Relaxed surfaces of CoPt3O6 (Cmmm)

Miller indices refer to the conventional cell with roughly a = 7.1 Å, b = 9.9 Å, c = 3.2 Å. A slab's termination, or an adsorbate's site, needn't be the most stable one. Unless it was free, the lattice is the bulk crystal's, which may come from another functional.

A (021) slab (4 Co, 24 O and 12 Pt atoms), relaxed in r2SCAN+U:
40
Lattice="6.876 0 0 -3.2443 6.0625 0 0 0 23.6319" pbc="T T F"
O 1.924 0.598 7.111
O 4.038 4.171 7.064
O 5.769 0.679 7.293
Pt -1.191 4.833 7.754
Pt 2.378 4.785 7.787
Co 3.998 1.642 7.884
Pt 0.534 1.694 7.852
O 2.238 2.781 8.339
O -0.991 2.972 8.488
O 0.558 5.458 8.486
O 0.484 1.495 9.865
O 2.561 4.926 9.927
O 4.252 1.572 9.969
Pt -0.995 2.677 10.491
Co 2.463 2.682 10.471
Pt -2.632 5.704 10.518
Pt 0.816 5.679 10.495
O 0.64 3.737 11.042
O 2.315 0.38 11.155
O 4.416 3.86 11.177
O -0.983 2.349 12.496
O 1.102 5.845 12.489
O 2.772 2.46 12.617
Pt 6.048 0.499 13.146
Pt 2.605 0.518 13.163
Pt 4.404 3.525 13.17
Co 0.968 3.554 13.186
O -0.84 4.622 13.683
O 0.862 1.259 13.78
O 2.917 4.701 13.754
O 2.85 0.661 15.172
O 4.354 3.216 15.174
O 1.161 3.412 15.304
Pt 1.003 1.398 15.801
Co -0.651 4.46 15.775
Pt 2.852 4.497 15.841
Pt 4.579 1.36 15.91
O -2.377 5.535 16.349
O -0.618 2.089 16.543
O 1.496 5.62 16.571

A (021) slab with OH added as an adsorbate (4 Co, 1 H, 25 O and 12 Pt atoms, net moment 3 μB), relaxed in r2SCAN+U with the first 13 atoms held:
42
Lattice="6.876 0 0 -3.2443 6.0625 0 0 0 23.6319" pbc="T T F"
O 1.986 0.567 5.846
O 4.065 4.034 5.847
O 5.88 0.594 6.058
Pt -1.135 4.794 6.497
Pt 0.615 1.651 6.602
Co 4.079 1.676 6.615
Pt 2.462 4.737 6.598
O 2.272 2.755 7.128
O -0.954 2.928 7.223
O 0.598 5.513 7.218
O 0.502 1.483 8.615
O 2.559 4.925 8.613
O 4.272 1.557 8.712
Co 2.472 2.631 9.223
Pt -0.977 2.657 9.225
Pt -2.617 5.683 9.23
Pt 0.822 5.664 9.225
O 0.653 3.723 9.782
O 2.323 0.338 9.899
O 4.423 3.842 9.893
O -0.982 2.335 11.232
O 1.105 5.811 11.236
O 2.777 2.435 11.339
Pt 2.615 0.497 11.906
Pt 6.053 0.483 11.878
Co 0.948 3.542 11.941
Pt 4.401 3.499 11.891
O 0.874 1.256 12.498
O -0.865 4.606 12.489
O 2.921 4.684 12.487
O 2.899 0.691 13.901
O 4.268 3.112 13.85
O 1.155 3.452 14.069
Pt 1.03 1.395 14.524
Co -0.616 4.531 14.524
Pt 2.897 4.488 14.537
Pt 4.629 1.343 14.647
O -2.335 5.515 14.96
O -0.585 2.042 15.274
O 1.743 5.709 15.392
O -0.212 4.689 16.335
H 0.403 3.986 16.587

A (021) slab with OH added as an adsorbate (4 Co, 1 H, 25 O and 12 Pt atoms, net moment 1 μB), relaxed in r2SCAN+U with the first 13 atoms held:
42
Lattice="6.876 0 0 -3.2443 6.0625 0 0 0 23.6319" pbc="T T F"
O 1.986 0.567 5.846
O 4.065 4.034 5.847
O 5.88 0.594 6.058
Pt -1.135 4.794 6.497
Pt 0.615 1.651 6.602
Co 4.079 1.676 6.615
Pt 2.462 4.737 6.598
O 2.272 2.755 7.128
O -0.954 2.928 7.223
O 0.598 5.513 7.218
O 0.502 1.483 8.615
O 2.559 4.925 8.613
O 4.272 1.557 8.712
Co 2.474 2.63 9.227
Pt -0.978 2.657 9.223
Pt -2.617 5.683 9.231
Pt 0.822 5.665 9.224
O 0.653 3.723 9.775
O 2.324 0.342 9.897
O 4.419 3.839 9.892
O -0.984 2.336 11.23
O 1.103 5.815 11.236
O 2.777 2.441 11.349
Pt 2.611 0.494 11.91
Pt 6.046 0.488 11.887
Co 0.952 3.545 11.924
Pt 4.41 3.511 11.893
O 0.869 1.25 12.509
O -0.849 4.605 12.457
O 2.928 4.692 12.5
O 2.868 0.664 13.908
O 4.339 3.186 13.876
O 1.205 3.407 14.028
Pt 1.015 1.394 14.512
Pt 2.868 4.514 14.523
Pt 4.589 1.364 14.629
Co -0.667 4.377 14.625
O -2.43 5.559 15.026
O -0.606 2.093 15.228
O 1.67 5.701 15.351
O -0.264 4.79 16.469
H 0.403 4.22 16.867

A (021) slab with OH added as an adsorbate (4 Co, 1 H, 25 O and 12 Pt atoms, net moment 1 μB), relaxed in r2SCAN+U with the first 13 atoms held:
42
Lattice="6.876 0 0 -3.2443 6.0625 0 0 0 23.6319" pbc="T T F"
O 1.986 0.567 5.846
O 4.065 4.034 5.847
O 5.88 0.594 6.058
Pt -1.135 4.794 6.497
Pt 0.615 1.651 6.602
Co 4.079 1.676 6.615
Pt 2.462 4.737 6.598
O 2.272 2.755 7.128
O -0.954 2.928 7.223
O 0.598 5.513 7.218
O 0.502 1.483 8.615
O 2.559 4.925 8.613
O 4.272 1.557 8.712
Co 2.468 2.634 9.237
Pt -0.986 2.658 9.229
Pt -2.61 5.68 9.22
Pt 0.817 5.676 9.228
O 0.633 3.738 9.781
O 2.319 0.349 9.913
O 4.41 3.843 9.901
O -1 2.356 11.245
O 1.083 5.835 11.244
O 2.772 2.451 11.366
Pt 2.59 0.511 11.932
Pt 6.015 0.516 11.923
Pt 4.392 3.536 11.912
Co 0.932 3.565 11.93
O 0.849 1.271 12.54
O -0.876 4.631 12.475
O 2.899 4.714 12.522
O 2.832 0.689 13.934
O 4.32 3.232 13.902
O 1.172 3.438 14.034
Pt 0.961 1.452 14.542
Pt 2.818 4.549 14.544
Pt 4.558 1.4 14.646
Co -0.716 4.431 14.638
O -2.497 5.616 15.047
O -0.649 2.158 15.273
O 1.63 5.74 15.387
O -0.299 4.896 16.471
H 0.328 4.312 16.913

A (021) slab with O added as an adsorbate (4 Co, 25 O and 12 Pt atoms), relaxed in r2SCAN+U with the first 13 atoms held:
41
Lattice="6.876 0 0 -3.2443 6.0625 0 0 0 23.6319" pbc="T T F"
O 1.986 0.567 5.846
O 4.065 4.034 5.847
O 5.88 0.594 6.058
Pt -1.135 4.794 6.497
Pt 0.615 1.651 6.602
Co 4.079 1.676 6.615
Pt 2.462 4.737 6.598
O 2.272 2.755 7.128
O -0.954 2.928 7.223
O 0.598 5.513 7.218
O 0.502 1.483 8.615
O 2.559 4.925 8.613
O 4.272 1.557 8.712
Co 2.472 2.628 9.224
Pt -0.978 2.655 9.228
Pt -2.618 5.683 9.239
Pt 0.822 5.667 9.223
O 0.656 3.723 9.769
O 2.324 0.345 9.902
O 4.417 3.836 9.903
O -0.973 2.336 11.231
O 1.107 5.824 11.23
O 2.776 2.441 11.355
Pt 2.611 0.503 11.913
Pt 6.052 0.483 11.876
Pt 4.404 3.51 11.896
Co 0.967 3.555 11.899
O -0.844 4.606 12.422
O 0.863 1.244 12.515
O 2.926 4.679 12.501
O 2.847 0.664 13.93
O 4.343 3.232 13.921
O 1.153 3.414 14.01
Pt 0.981 1.407 14.52
Co -0.712 4.394 14.509
Pt 2.814 4.492 14.528
Pt 4.55 1.421 14.691
O -2.403 5.54 15.034
O -0.623 2.153 15.273
O 1.357 5.584 15.363
O 2.125 4.928 16.372

A (021) slab with O added as an adsorbate (4 Co, 25 O and 12 Pt atoms, net moment 4 μB), relaxed in r2SCAN+U with the first 13 atoms held:
41
Lattice="6.876 0 0 -3.2443 6.0625 0 0 0 23.6319" pbc="T T F"
O 1.986 0.567 5.846
O 4.065 4.034 5.847
O 5.88 0.594 6.058
Pt -1.135 4.794 6.497
Pt 0.615 1.651 6.602
Co 4.079 1.676 6.615
Pt 2.462 4.737 6.598
O 2.272 2.755 7.128
O -0.954 2.928 7.223
O 0.598 5.513 7.218
O 0.502 1.483 8.615
O 2.559 4.925 8.613
O 4.272 1.557 8.712
Co 2.479 2.639 9.221
Pt -0.979 2.659 9.222
Pt -2.619 5.684 9.237
Pt 0.824 5.664 9.23
O 0.654 3.72 9.781
O 2.326 0.341 9.898
O 4.419 3.841 9.904
O -0.984 2.331 11.222
O 1.109 5.802 11.239
O 2.796 2.452 11.35
Pt 2.611 0.517 11.899
Pt 6.061 0.481 11.865
Co 0.951 3.495 11.929
Pt 4.427 3.509 11.911
O 0.865 1.264 12.451
O -0.828 4.625 12.489
O 2.945 4.693 12.525
O 2.882 0.791 13.889
O 4.425 3.198 13.909
O 1.202 3.395 14.086
Pt 2.899 4.482 14.539
Co -0.598 4.575 14.541
Pt 4.645 1.344 14.625
Pt 1.066 1.411 14.636
O -2.377 5.522 15.086
O 1.551 5.606 15.26
O -0.606 1.869 15.421
O -0.519 4.554 16.368

A (021) slab with O added as an adsorbate (4 Co, 25 O and 12 Pt atoms, net moment 2 μB), relaxed in r2SCAN+U with the first 13 atoms held:
41
Lattice="6.876 0 0 -3.2443 6.0625 0 0 0 23.6319" pbc="T T F"
O 1.986 0.567 5.846
O 4.065 4.034 5.847
O 5.88 0.594 6.058
Pt -1.135 4.794 6.497
Pt 0.615 1.651 6.602
Co 4.079 1.676 6.615
Pt 2.462 4.737 6.598
O 2.272 2.755 7.128
O -0.954 2.928 7.223
O 0.598 5.513 7.218
O 0.502 1.483 8.615
O 2.559 4.925 8.613
O 4.272 1.557 8.712
Co 2.477 2.638 9.222
Pt -0.979 2.659 9.222
Pt -2.618 5.683 9.237
Pt 0.824 5.663 9.231
O 0.654 3.72 9.78
O 2.326 0.339 9.901
O 4.419 3.842 9.903
O -0.987 2.333 11.222
O 1.109 5.8 11.242
O 2.795 2.45 11.347
Pt 2.612 0.515 11.899
Pt 6.061 0.483 11.865
Co 0.949 3.502 11.932
Pt 4.424 3.51 11.909
O 0.867 1.27 12.441
O -0.832 4.622 12.488
O 2.945 4.696 12.521
O 2.88 0.809 13.89
O 4.402 3.195 13.902
O 1.193 3.403 14.077
Pt 2.892 4.488 14.531
Pt 4.643 1.345 14.628
Pt 1.06 1.413 14.613
Co -0.613 4.544 14.555
O -2.392 5.543 15.054
O 1.572 5.622 15.268
O -0.605 1.929 15.367
O -0.547 4.654 16.387

A (021) slab with O added as an adsorbate (4 Co, 25 O and 12 Pt atoms, net moment 2 μB), relaxed in r2SCAN+U with the first 13 atoms held:
41
Lattice="6.876 0 0 -3.2443 6.0625 0 0 0 23.6319" pbc="T T F"
O 1.986 0.567 5.846
O 4.065 4.034 5.847
O 5.88 0.594 6.058
Pt -1.135 4.794 6.497
Pt 0.615 1.651 6.602
Co 4.079 1.676 6.615
Pt 2.462 4.737 6.598
O 2.272 2.755 7.128
O -0.954 2.928 7.223
O 0.598 5.513 7.218
O 0.502 1.483 8.615
O 2.559 4.925 8.613
O 4.272 1.557 8.712
Co 2.468 2.634 9.236
Pt -0.987 2.658 9.23
Pt -2.61 5.68 9.221
Pt 0.817 5.676 9.228
O 0.633 3.738 9.781
O 2.32 0.35 9.913
O 4.409 3.843 9.903
O -1 2.356 11.245
O 1.083 5.835 11.244
O 2.771 2.451 11.366
Pt 2.59 0.511 11.932
Pt 6.016 0.515 11.923
Pt 4.389 3.536 11.913
Co 0.937 3.568 11.926
O 0.849 1.269 12.542
O -0.877 4.631 12.47
O 2.902 4.716 12.525
O 2.828 0.689 13.935
O 4.322 3.236 13.907
O 1.168 3.437 14.027
Pt 0.96 1.452 14.543
Pt 4.556 1.399 14.648
Co -0.722 4.411 14.605
Pt 2.81 4.546 14.559
O -2.494 5.616 15.07
O -0.651 2.159 15.271
O 1.596 5.73 15.384
O -0.255 4.824 16.442

A (021) slab with O added as an adsorbate (4 Co, 25 O and 12 Pt atoms, net moment 4 μB), relaxed in r2SCAN+U with the first 13 atoms held:
41
Lattice="6.876 0 0 -3.2443 6.0625 0 0 0 23.6319" pbc="T T F"
O 1.986 0.567 5.846
O 4.065 4.034 5.847
O 5.88 0.594 6.058
Pt -1.135 4.794 6.497
Pt 0.615 1.651 6.602
Co 4.079 1.676 6.615
Pt 2.462 4.737 6.598
O 2.272 2.755 7.128
O -0.954 2.928 7.223
O 0.598 5.513 7.218
O 0.502 1.483 8.615
O 2.559 4.925 8.613
O 4.272 1.557 8.712
Co 2.472 2.643 9.232
Pt -0.987 2.66 9.228
Pt -2.611 5.681 9.227
Pt 0.82 5.673 9.235
O 0.634 3.734 9.785
O 2.323 0.35 9.911
O 4.411 3.846 9.913
O -1.003 2.35 11.234
O 1.085 5.818 11.251
O 2.793 2.464 11.362
Pt 2.59 0.537 11.916
Pt 6.033 0.504 11.893
Co 0.927 3.51 11.936
Pt 4.409 3.536 11.929
O 0.849 1.293 12.463
O -0.857 4.655 12.495
O 2.919 4.715 12.542
O 2.836 0.798 13.912
O 4.393 3.25 13.934
O 1.171 3.421 14.085
Co -0.632 4.649 14.546
Pt 4.602 1.397 14.649
Pt 2.839 4.535 14.55
Pt 1.004 1.467 14.663
O -2.456 5.607 15.112
O 1.485 5.653 15.279
O -0.655 1.912 15.483
O -0.598 4.557 16.385

A (021) slab with O2H added as an adsorbate (4 Co, 1 H, 26 O and 12 Pt atoms, net moment 1 μB), relaxed in r2SCAN+U with the first 13 atoms held:
43
Lattice="6.876 0 0 -3.2443 6.0625 0 0 0 23.6319" pbc="T T F"
O 1.986 0.567 5.846
O 4.065 4.034 5.847
O 5.88 0.594 6.058
Pt -1.135 4.794 6.497
Pt 0.615 1.651 6.602
Co 4.079 1.676 6.615
Pt 2.462 4.737 6.598
O 2.272 2.755 7.128
O -0.954 2.928 7.223
O 0.598 5.513 7.218
O 0.502 1.483 8.615
O 2.559 4.925 8.613
O 4.272 1.557 8.712
Co 2.475 2.631 9.226
Pt -0.978 2.657 9.225
Pt -2.618 5.682 9.233
Pt 0.822 5.665 9.223
O 0.654 3.723 9.775
O 2.324 0.342 9.897
O 4.417 3.837 9.896
O -0.981 2.337 11.231
O 1.104 5.816 11.233
O 2.778 2.441 11.352
Pt 2.61 0.494 11.907
Pt 6.049 0.486 11.881
Co 0.957 3.539 11.921
Pt 4.412 3.513 11.899
O 0.866 1.242 12.502
O -0.844 4.606 12.459
O 2.929 4.692 12.497
O 2.86 0.662 13.906
O 4.357 3.206 13.892
O 1.19 3.401 14.03
Pt 1.018 1.387 14.525
Pt 2.87 4.496 14.54
Pt 4.594 1.359 14.609
Co -0.633 4.408 14.603
O -2.406 5.543 15.073
O -0.611 2.07 15.229
O 1.569 5.652 15.284
O -0.365 4.558 16.622
O 0.654 3.801 17.103
H 1.219 4.462 17.543

A (021) slab with O2H added as an adsorbate (4 Co, 1 H, 26 O and 12 Pt atoms, net moment 3 μB), relaxed in r2SCAN+U with the first 13 atoms held:
43
Lattice="6.876 0 0 -3.2443 6.0625 0 0 0 23.6319" pbc="T T F"
O 1.986 0.567 5.846
O 4.065 4.034 5.847
O 5.88 0.594 6.058
Pt -1.135 4.794 6.497
Pt 0.615 1.651 6.602
Co 4.079 1.676 6.615
Pt 2.462 4.737 6.598
O 2.272 2.755 7.128
O -0.954 2.928 7.223
O 0.598 5.513 7.218
O 0.502 1.483 8.615
O 2.559 4.925 8.613
O 4.272 1.557 8.712
Co 2.471 2.625 9.222
Pt -0.974 2.657 9.231
Pt -2.619 5.684 9.238
Pt 0.82 5.665 9.223
O 0.656 3.723 9.78
O 2.319 0.341 9.915
O 4.43 3.841 9.893
O -0.964 2.336 11.242
O 1.107 5.809 11.223
O 2.775 2.402 11.34
Pt 2.619 0.459 11.926
Pt 6.063 0.47 11.858
Pt 4.379 3.486 11.885
Co 0.975 3.564 11.93
O 2.896 4.67 12.415
O 0.88 1.22 12.534
O -0.88 4.576 12.513
O 4.106 3.045 13.808
O 2.938 0.506 13.974
O 1.147 3.531 14.074
Pt 1.036 1.434 14.532
Co -0.601 4.589 14.526
Pt 4.654 1.352 14.612
Pt 2.909 4.479 14.602
O -2.283 5.502 14.973
O -0.617 2.22 15.131
O 1.872 5.812 15.487
O -0.443 4.652 16.338
O 0.634 3.958 16.894
H 1.301 4.666 16.94

A (021) slab with O2H added as an adsorbate (4 Co, 1 H, 26 O and 12 Pt atoms, net moment 3 μB), relaxed in r2SCAN+U with the first 13 atoms held:
43
Lattice="6.876 0 0 -3.2443 6.0625 0 0 0 23.6319" pbc="T T F"
O 1.986 0.567 5.846
O 4.065 4.034 5.847
O 5.88 0.594 6.058
Pt -1.135 4.794 6.497
Pt 0.615 1.651 6.602
Co 4.079 1.676 6.615
Pt 2.462 4.737 6.598
O 2.272 2.755 7.128
O -0.954 2.928 7.223
O 0.598 5.513 7.218
O 0.502 1.483 8.615
O 2.559 4.925 8.613
O 4.272 1.557 8.712
Co 2.477 2.637 9.22
Pt -0.977 2.659 9.225
Pt -2.618 5.684 9.237
Pt 0.823 5.664 9.229
O 0.656 3.721 9.779
O 2.324 0.336 9.906
O 4.424 3.844 9.904
O -0.977 2.335 11.227
O 1.111 5.803 11.238
O 2.795 2.443 11.338
Pt 2.616 0.511 11.903
Pt 6.068 0.477 11.853
Co 0.957 3.523 11.924
Pt 4.415 3.504 11.904
O 0.871 1.265 12.452
O -0.846 4.623 12.503
O 2.937 4.687 12.483
O 2.893 0.8 13.895
O 4.313 3.143 13.886
O 1.156 3.434 14.076
Co -0.592 4.495 14.514
Pt 4.648 1.34 14.65
Pt 1.073 1.433 14.6
Pt 2.872 4.465 14.565
O -2.319 5.502 15.049
O 1.61 5.642 15.336
O -0.596 1.953 15.356
H -1.925 5.311 16.401
O -0.371 4.319 16.494
O -1.279 4.985 17.185

A (021) slab with O2H added as an adsorbate (4 Co, 1 H, 26 O and 12 Pt atoms, net moment 1 μB), relaxed in r2SCAN+U with the first 13 atoms held:
43
Lattice="6.876 0 0 -3.2443 6.0625 0 0 0 23.6319" pbc="T T F"
O 1.986 0.567 5.846
O 4.065 4.034 5.847
O 5.88 0.594 6.058
Pt -1.135 4.794 6.497
Pt 0.615 1.651 6.602
Co 4.079 1.676 6.615
Pt 2.462 4.737 6.598
O 2.272 2.755 7.128
O -0.954 2.928 7.223
O 0.598 5.513 7.218
O 0.502 1.483 8.615
O 2.559 4.925 8.613
O 4.272 1.557 8.712
Co 2.477 2.637 9.218
Pt -0.977 2.659 9.227
Pt -2.618 5.682 9.236
Pt 0.823 5.663 9.228
O 0.655 3.722 9.78
O 2.324 0.331 9.905
O 4.425 3.844 9.908
O -0.971 2.338 11.231
O 1.107 5.804 11.235
O 2.797 2.439 11.33
Pt 6.067 0.473 11.845
Pt 2.614 0.513 11.9
Co 0.952 3.519 11.927
Pt 4.414 3.503 11.907
O 0.867 1.261 12.44
O -0.849 4.627 12.521
O 2.925 4.678 12.462
O 2.887 0.861 13.872
O 4.318 3.135 13.895
O 1.108 3.423 14.082
Co -0.628 4.459 14.487
Pt 4.641 1.316 14.644
Pt 1.062 1.416 14.593
Pt 2.861 4.44 14.568
O -2.289 5.472 15.007
O 1.581 5.623 15.318
O -0.6 1.864 15.385
O -0.371 4.234 16.376
H -1.926 5.214 16.393
O -1.297 4.805 17.132

A (021) slab with O2H added as an adsorbate (4 Co, 1 H, 26 O and 12 Pt atoms, net moment 1 μB), relaxed in r2SCAN+U with the first 13 atoms held:
43
Lattice="6.876 0 0 -3.2443 6.0625 0 0 0 23.6319" pbc="T T F"
O 1.986 0.567 5.846
O 4.065 4.034 5.847
O 5.88 0.594 6.058
Pt -1.135 4.794 6.497
Pt 0.615 1.651 6.602
Co 4.079 1.676 6.615
Pt 2.462 4.737 6.598
O 2.272 2.755 7.128
O -0.954 2.928 7.223
O 0.598 5.513 7.218
O 0.502 1.483 8.615
O 2.559 4.925 8.613
O 4.272 1.557 8.712
Co 2.48 2.638 9.224
Pt -0.98 2.658 9.222
Pt -2.618 5.683 9.237
Pt 0.824 5.664 9.229
O 0.655 3.72 9.774
O 2.326 0.34 9.901
O 4.418 3.84 9.902
O -0.988 2.332 11.221
O 1.107 5.801 11.241
O 2.789 2.45 11.349
Pt 2.606 0.507 11.901
Pt 6.059 0.483 11.869
Co 0.947 3.508 11.91
Pt 4.423 3.512 11.909
O 0.863 1.264 12.453
O -0.833 4.618 12.464
O 2.947 4.697 12.519
O 2.858 0.76 13.903
O 4.399 3.213 13.908
O 1.196 3.397 14.025
Pt 2.865 4.481 14.528
Pt 1.045 1.428 14.604
Pt 4.616 1.355 14.626
Co -0.55 4.52 14.584
O -2.399 5.546 15.123
O -0.619 1.99 15.336
O 1.505 5.596 15.252
H -2.035 5.309 16.515
O -0.467 4.351 16.683
O -1.454 4.955 17.314

A (021) slab with O2H added as an adsorbate (4 Co, 1 H, 26 O and 12 Pt atoms, net moment 1 μB), relaxed in r2SCAN+U with the first 13 atoms held:
43
Lattice="6.876 0 0 -3.2443 6.0625 0 0 0 23.6319" pbc="T T F"
O 1.986 0.567 5.846
O 4.065 4.034 5.847
O 5.88 0.594 6.058
Pt -1.135 4.794 6.497
Pt 0.615 1.651 6.602
Co 4.079 1.676 6.615
Pt 2.462 4.737 6.598
O 2.272 2.755 7.128
O -0.954 2.928 7.223
O 0.598 5.513 7.218
O 0.502 1.483 8.615
O 2.559 4.925 8.613
O 4.272 1.557 8.712
Co 2.48 2.639 9.224
Pt -0.979 2.658 9.223
Pt -2.618 5.683 9.236
Pt 0.824 5.664 9.229
O 0.654 3.72 9.776
O 2.327 0.34 9.9
O 4.421 3.842 9.908
O -0.983 2.329 11.223
O 1.11 5.806 11.236
O 2.792 2.456 11.348
Pt 2.608 0.516 11.898
Pt 6.064 0.477 11.866
Co 0.946 3.499 11.916
Pt 4.43 3.512 11.914
O 0.862 1.256 12.455
O -0.827 4.627 12.47
O 2.956 4.697 12.522
O 2.867 0.812 13.891
O 4.419 3.206 13.92
O 1.202 3.379 14.045
Pt 2.876 4.467 14.542
Pt 4.625 1.348 14.63
Pt 1.054 1.418 14.638
Co -0.519 4.557 14.584
O -2.383 5.532 15.15
O 1.485 5.58 15.239
O -0.621 1.866 15.427
H -2.026 5.246 16.526
O -0.458 4.284 16.685
O -1.457 4.858 17.325

A (021) slab with O2H added as an adsorbate (4 Co, 1 H, 26 O and 12 Pt atoms, net moment 1 μB), relaxed in r2SCAN+U with the first 13 atoms held:
43
Lattice="6.876 0 0 -3.2443 6.0625 0 0 0 23.6319" pbc="T T F"
O 1.986 0.567 5.846
O 4.065 4.034 5.847
O 5.88 0.594 6.058
Pt -1.135 4.794 6.497
Pt 0.615 1.651 6.602
Co 4.079 1.676 6.615
Pt 2.462 4.737 6.598
O 2.272 2.755 7.128
O -0.954 2.928 7.223
O 0.598 5.513 7.218
O 0.502 1.483 8.615
O 2.559 4.925 8.613
O 4.272 1.557 8.712
Co 2.472 2.643 9.234
Pt -0.988 2.66 9.227
Pt -2.611 5.681 9.225
Pt 0.82 5.674 9.234
O 0.634 3.735 9.781
O 2.322 0.35 9.912
O 4.413 3.847 9.915
O -1.005 2.349 11.234
O 1.085 5.823 11.251
O 2.785 2.468 11.363
Pt 2.585 0.535 11.916
Pt 6.034 0.506 11.899
Co 0.919 3.517 11.923
Pt 4.41 3.538 11.928
O 0.846 1.286 12.474
O -0.859 4.657 12.48
O 2.929 4.721 12.541
O 2.829 0.806 13.916
O 4.375 3.247 13.937
O 1.164 3.422 14.056
Pt 2.819 4.518 14.549
Co -0.536 4.684 14.589
Pt 4.594 1.405 14.657
Pt 0.997 1.483 14.67
O -2.453 5.6 15.151
O 1.436 5.629 15.262
O -0.662 1.892 15.503
H -2.108 5.272 16.53
O -0.522 4.331 16.663
O -1.546 4.852 17.311

A (021) slab with O2H added as an adsorbate (4 Co, 1 H, 26 O and 12 Pt atoms, net moment 1 μB), relaxed in r2SCAN+U with the first 13 atoms held:
43
Lattice="6.876 0 0 -3.2443 6.0625 0 0 0 23.6319" pbc="T T F"
O 1.986 0.567 5.846
O 4.065 4.034 5.847
O 5.88 0.594 6.058
Pt -1.135 4.794 6.497
Pt 0.615 1.651 6.602
Co 4.079 1.676 6.615
Pt 2.462 4.737 6.598
O 2.272 2.755 7.128
O -0.954 2.928 7.223
O 0.598 5.513 7.218
O 0.502 1.483 8.615
O 2.559 4.925 8.613
O 4.272 1.557 8.712
Co 2.471 2.637 9.237
Pt -0.988 2.658 9.23
Pt -2.609 5.679 9.221
Pt 0.818 5.677 9.227
O 0.632 3.739 9.775
O 2.321 0.352 9.911
O 4.41 3.843 9.908
O -1.001 2.358 11.247
O 1.081 5.836 11.245
O 2.773 2.456 11.367
Pt 2.585 0.517 11.927
Pt 6.015 0.515 11.921
Pt 4.394 3.539 11.924
Co 0.921 3.566 11.903
O 0.846 1.269 12.517
O -0.875 4.643 12.469
O 2.905 4.712 12.517
O 2.792 0.711 13.935
O 4.329 3.271 13.932
O 1.12 3.45 14
Pt 0.928 1.495 14.539
Pt 2.752 4.544 14.529
Co -0.662 4.517 14.628
Pt 4.529 1.41 14.656
O -2.538 5.64 15.097
O -0.673 2.164 15.284
O 1.411 5.639 15.286
H -2.193 5.44 16.525
O -0.625 4.493 16.746
O -1.634 5.107 17.338

A (021) slab with OH added as an adsorbate (4 Co, 1 H, 25 O and 12 Pt atoms, net moment 1 μB), relaxed in r2SCAN+U with the first 13 atoms held:
42
Lattice="6.876 0 0 -3.2443 6.0625 0 0 0 23.6319" pbc="T T F"
O 1.986 0.567 5.846
O 4.065 4.034 5.847
O 5.88 0.594 6.058
Pt -1.135 4.794 6.497
Pt 0.615 1.651 6.602
Co 4.079 1.676 6.615
Pt 2.462 4.737 6.598
O 2.272 2.755 7.128
O -0.954 2.928 7.223
O 0.598 5.513 7.218
O 0.502 1.483 8.615
O 2.559 4.925 8.613
O 4.272 1.557 8.712
Co 2.466 2.639 9.241
Pt -0.977 2.651 9.225
Pt -2.619 5.684 9.242
Pt 0.827 5.668 9.231
O 2.327 0.353 9.899
O 0.658 3.719 9.853
O 4.411 3.829 9.885
O -1 2.285 11.198
O 1.14 5.849 11.205
O 2.731 2.481 11.415
Pt 2.635 0.489 11.902
Pt 6.077 0.472 11.878
Co 1.001 3.515 11.908
Pt 4.453 3.501 11.882
O -0.713 4.547 12.352
O 3.026 4.724 12.539
O 0.873 1.16 12.574
O 3.004 0.645 13.88
O 4.508 3.188 13.857
O 1.33 3.376 13.925
Pt 4.77 1.319 14.546
Co -0.517 4.379 14.476
Pt 3.019 4.471 14.52
Pt 1.233 1.41 14.568
O -2.218 5.484 15.067
O -0.496 2.105 15.212
O 1.656 5.6 15.243
O 1.991 1.873 16.315
H 1.257 1.963 16.935

A (021) slab with OH added as an adsorbate (4 Co, 1 H, 25 O and 12 Pt atoms, net moment 1 μB), relaxed in r2SCAN+U with the first 13 atoms held:
42
Lattice="6.876 0 0 -3.2443 6.0625 0 0 0 23.6319" pbc="T T F"
O 1.986 0.567 5.846
O 4.065 4.034 5.847
O 5.88 0.594 6.058
Pt -1.135 4.794 6.497
Pt 0.615 1.651 6.602
Co 4.079 1.676 6.615
Pt 2.462 4.737 6.598
O 2.272 2.755 7.128
O -0.954 2.928 7.223
O 0.598 5.513 7.218
O 0.502 1.483 8.615
O 2.559 4.925 8.613
O 4.272 1.557 8.712
Co 2.479 2.637 9.225
Pt -0.976 2.657 9.222
Pt -2.621 5.685 9.244
Pt 0.823 5.665 9.229
O 0.66 3.718 9.775
O 2.322 0.344 9.911
O 4.418 3.839 9.902
O -0.97 2.323 11.222
O 1.12 5.809 11.228
O 2.789 2.451 11.369
Pt 2.622 0.505 11.911
Pt 6.063 0.481 11.89
Co 0.973 3.494 11.923
Pt 4.439 3.51 11.902
O -0.799 4.605 12.431
O 2.963 4.705 12.549
O 0.859 1.235 12.575
O 2.973 0.731 13.899
O 4.453 3.189 13.889
O 1.264 3.409 14.066
Co -0.54 4.484 14.517
Pt 4.724 1.344 14.616
Pt 1.188 1.429 14.606
Pt 2.972 4.482 14.55
O -2.251 5.501 15.069
O -0.541 2.047 15.309
O 1.621 5.623 15.298
O 1.925 1.835 16.371
H 1.178 2.01 16.958

A (021) slab with OH added as an adsorbate (4 Co, 1 H, 25 O and 12 Pt atoms, net moment 1 μB), relaxed in r2SCAN+U with the first 13 atoms held:
42
Lattice="6.876 0 0 -3.2443 6.0625 0 0 0 23.6319" pbc="T T F"
O 1.986 0.567 5.846
O 4.065 4.034 5.847
O 5.88 0.594 6.058
Pt -1.135 4.794 6.497
Pt 0.615 1.651 6.602
Co 4.079 1.676 6.615
Pt 2.462 4.737 6.598
O 2.272 2.755 7.128
O -0.954 2.928 7.223
O 0.598 5.513 7.218
O 0.502 1.483 8.615
O 2.559 4.925 8.613
O 4.272 1.557 8.712
Co 2.471 2.638 9.236
Pt -0.983 2.658 9.227
Pt -2.613 5.683 9.231
Pt 0.819 5.674 9.234
O 0.639 3.734 9.781
O 2.317 0.351 9.927
O 4.412 3.843 9.905
O -0.984 2.346 11.234
O 1.097 5.829 11.24
O 2.786 2.459 11.377
Pt 2.603 0.523 11.935
Pt 6.04 0.508 11.914
Co 0.958 3.52 11.937
Pt 4.42 3.536 11.911
O -0.833 4.631 12.455
O 0.846 1.265 12.602
O 2.938 4.727 12.554
O 2.941 0.738 13.922
O 4.412 3.231 13.898
O 1.268 3.452 14.075
Co -0.621 4.44 14.545
Pt 4.705 1.388 14.63
Pt 1.162 1.488 14.629
Pt 2.94 4.546 14.562
O -2.31 5.569 15.096
O -0.568 2.185 15.282
O 1.624 5.696 15.342
O 1.868 1.872 16.412
H 1.12 1.855 17.023
